Relaxed surfaces of Fe2TaAl (Cm)

Miller indices refer to the conventional cell with roughly a = 8.4 Å, b = 4.8 Å, c = 7.9 Å, beta = 90.0°. A slab's termination, or an adsorbate's site, needn't be the most stable one. Unless it was free, the lattice is the bulk crystal's, which may come from another functional.

A (001) slab (6 Al, 12 Fe and 6 Ta atoms, net moment 0.2 μB), relaxed in r2SCAN with the first 8 atoms held:
24
Lattice="4.8423 0 0 2.4211 4.2245 0 0 0 29.3772" pbc="T T F"
Al 2.421 4.21 11.876
Ta 4.842 2.769 12.389
Fe 1.24 0.623 13.909
Fe 3.603 0.623 13.909
Al 2.421 2.681 13.914
Ta 4.842 2.792 15.463
Al 4.842 0.028 15.936
Fe 2.421 1.368 16.416
Al 4.842 0.018 7.692
Ta 4.842 2.829 7.774
Fe 2.421 1.416 8.437
Fe 4.842 1.407 9.87
Fe 3.644 3.494 9.854
Fe 6.04 3.494 9.854
Ta 2.421 1.371 11.327
Fe 4.842 1.445 17.906
Fe 3.67 3.488 17.885
Fe 6.014 3.488 17.885
Ta 2.421 1.394 19.297
Al 2.421 4.188 19.857
Ta 4.842 2.803 20.473
Fe 1.242 0.727 21.79
Fe 3.601 0.727 21.79
Al 2.421 2.834 22.111

A (110) slab (18 Al, 36 Fe and 18 Ta atoms), relaxed in r2SCAN with the first 24 atoms held:
72
Lattice="4.8692 0 0 -0.0256 16.0269 0 0 0 26.7469" pbc="T T F"
Al 2.524 0.036 11.676
Al 2.474 3.989 11.651
Al 2.512 8.049 11.676
Al 2.461 12.002 11.651
Fe 1.227 1.98 12.371
Fe 3.737 2.013 12.373
Fe 1.214 9.993 12.371
Fe 3.725 10.026 12.373
Ta 0.02 4.501 13.036
Fe 2.411 6.021 13.046
Ta 0.008 12.514 13.036
Fe 2.398 14.035 13.046
Ta 0.04 7.575 13.05
Ta 0.027 15.589 13.05
Fe 2.483 0.514 14.444
Fe 0.058 1.978 14.41
Ta 2.477 3.406 14.443
Fe 2.47 8.527 14.444
Fe 0.045 9.992 14.41
Ta 2.464 11.419 14.443
Fe 1.236 6.019 15.096
Al 3.609 6.024 15.094
Fe 1.223 14.033 15.096
Al 3.596 14.037 15.094
Al -0.001 4.022 7.417
Al -0.014 12.035 7.417
Al 0.073 7.983 7.576
Al 0.06 15.997 7.576
Fe 1.317 2.045 8.152
Fe 1.304 10.059 8.152
Fe 3.779 1.994 8.308
Fe 3.766 10.007 8.308
Ta 2.436 4.455 8.816
Fe 4.816 5.951 8.781
Ta 2.423 12.469 8.816
Fe 4.803 13.965 8.781
Ta 2.522 7.596 8.945
Ta 2.509 15.61 8.945
Fe 2.459 1.964 10.215
Fe 2.446 9.977 10.215
Fe 0.021 0.534 10.348
Ta 0.018 3.434 10.251
Fe 0.008 8.548 10.348
Ta 0.006 11.448 10.251
Al 1.145 6.032 10.862
Fe 3.638 6.027 10.857
Al 1.133 14.045 10.862
Fe 3.625 14.04 10.857
Al 0.126 0.032 15.822
Al 0.064 3.987 15.826
Al 0.113 8.045 15.822
Al 0.052 12 15.826
Fe 1.321 2.007 16.592
Fe 3.687 1.977 16.607
Fe 1.308 10.02 16.592
Fe 3.675 9.99 16.607
Ta 2.467 4.495 17.271
Fe 0.023 6.029 17.252
Ta 2.513 7.567 17.261
Ta 2.454 12.508 17.271
Fe 0.01 14.042 17.252
Ta 2.5 15.581 17.261
Fe 0.165 0.532 18.349
Fe 0.152 8.545 18.349
Ta 0.075 3.447 18.508
Ta 0.062 11.46 18.508
Fe 2.444 1.998 18.715
Fe 2.431 10.011 18.715
Fe 3.619 5.857 19.154
Fe 3.606 13.87 19.154
Al 1.204 6.101 19.353
Al 1.191 14.115 19.353

A (20-1) slab (18 Al, 36 Fe and 18 Ta atoms), relaxed in r2SCAN with the first 26 atoms held:
72
Lattice="4.8423 0 0 0 18.1314 0 0 0 26.1026" pbc="T T F"
Ta 0 4.416 11.184
Ta 2.421 13.482 11.184
Fe 2.421 0.2 11.829
Al 2.421 3.027 11.819
Fe 0 9.266 11.829
Al 0 12.092 11.819
Al 2.421 5.543 12.218
Al 0 14.609 12.218
Ta 0 1.709 12.642
Fe 2.421 7.97 12.581
Ta 2.421 10.774 12.642
Fe 0 17.036 12.581
Ta 0 6.707 13.176
Ta 2.421 15.773 13.176
Fe 1.181 4.044 13.732
Fe 3.661 4.044 13.732
Fe 1.24 13.109 13.732
Fe 3.603 13.109 13.732
Al 2.421 1.974 14.155
Al 0 11.04 14.155
Fe 1.246 8.955 14.373
Fe 3.596 8.955 14.373
Fe 1.175 18.021 14.373
Fe 3.667 18.021 14.373
Ta 2.421 6.391 14.918
Ta 0 15.457 14.918
Al 2.421 9.908 7.882
Ta 0 11.374 7.872
Al 0 0.862 8.008
Al 2.421 12.703 8.326
Al 0 3.614 8.393
Fe 2.421 7.317 8.524
Fe 0 16.452 8.526
Fe 0 6.017 8.801
Fe 2.421 15.155 8.759
Ta 0 8.784 8.975
Ta 2.421 17.899 9.071
Ta 2.421 4.711 9.518
Ta 0 13.827 9.46
Fe 1.233 2.108 9.914
Fe 3.609 2.108 9.914
Fe 1.213 11.169 9.969
Fe 3.629 11.169 9.969
Al 2.421 9.107 10.428
Al 0 0.054 10.471
Fe 1.179 6.982 10.668
Fe 3.663 6.982 10.668
Fe 1.243 16.058 10.663
Fe 3.599 16.058 10.663
Fe 0 2.194 15.503
Fe 2.421 11.223 15.534
Al 0 4.958 15.624
Al 2.421 14.006 15.596
Al 0 7.498 15.863
Al 2.421 16.586 15.961
Fe 2.421 0.874 16.296
Fe 0 9.922 16.298
Ta 2.421 3.686 16.456
Ta 0 12.71 16.467
Ta 2.421 8.621 16.85
Ta 0 17.742 16.777
Fe 1.132 15.081 17.429
Fe 3.711 15.081 17.429
Fe 1.234 6.162 17.527
Fe 3.608 6.162 17.527
Fe 1.178 1.826 17.983
Fe 3.664 1.826 17.983
Al 2.421 12.954 18.029
Al 0 4.031 18.078
Fe 1.227 10.769 18.072
Fe 3.616 10.769 18.072
Ta 0 8.362 18.4

A (100) slab (18 Al, 36 Fe and 18 Ta atoms), relaxed in r2SCAN with the first 24 atoms held:
72
Lattice="4.8423 0 0 0 16.0269 0 0 0 26.8464" pbc="T T F"
Al 2.421 4.028 11.675
Al 2.421 7.981 11.725
Al 2.421 12.042 11.675
Al 2.421 15.995 11.725
Fe 1.181 1.996 12.316
Fe 3.661 1.996 12.316
Fe 1.181 10.01 12.316
Fe 3.661 10.01 12.316
Ta 0 4.612 13.065
Fe 2.421 6.006 13.127
Fe 0 7.504 13.066
Ta 0 12.625 13.065
Fe 2.421 14.02 13.127
Fe 0 15.517 13.066
Al 0 1.995 14.374
Al 0 10.009 14.374
Ta 2.421 0.446 14.488
Ta 2.421 3.52 14.46
Ta 2.421 8.459 14.488
Ta 2.421 11.534 14.46
Fe 1.246 6.043 15.172
Fe 3.596 6.043 15.172
Fe 1.246 14.057 15.172
Fe 3.596 14.057 15.172
Al 0 3.973 7.403
Al 0 11.987 7.403
Al 0 7.804 7.519
Al 0 15.818 7.519
Fe 1.174 1.91 8.092
Fe 3.668 1.91 8.092
Fe 1.174 9.924 8.092
Fe 3.668 9.924 8.092
Ta 2.421 4.564 8.899
Fe 0 5.867 8.859
Ta 2.421 12.578 8.899
Fe 0 13.88 8.859
Fe 2.421 7.535 9.054
Fe 2.421 15.548 9.054
Al 2.421 2.001 10.139
Al 2.421 10.015 10.139
Ta 0 3.506 10.224
Ta 0 11.52 10.224
Ta 0 0.417 10.26
Ta 0 8.431 10.26
Fe 1.179 6.034 10.925
Fe 3.663 6.034 10.925
Fe 1.179 14.047 10.925
Fe 3.663 14.047 10.925
Al 0 4.036 15.889
Al 0 7.992 15.875
Al 0 12.049 15.889
Al 0 16.006 15.875
Fe 1.245 1.999 16.625
Fe 3.597 1.999 16.625
Fe 1.245 10.013 16.625
Fe 3.597 10.013 16.625
Ta 2.421 4.561 17.275
Fe 0 6.035 17.328
Fe 2.421 7.53 17.279
Ta 2.421 12.574 17.275
Fe 0 14.049 17.328
Fe 2.421 15.543 17.279
Ta 0 0.456 18.509
Ta 0 8.47 18.509
Ta 0 3.496 18.582
Ta 0 11.509 18.582
Al 2.421 1.993 18.894
Al 2.421 10.006 18.894
Fe 1.241 6.06 19.249
Fe 3.601 6.06 19.249
Fe 1.241 14.074 19.249
Fe 3.601 14.074 19.249
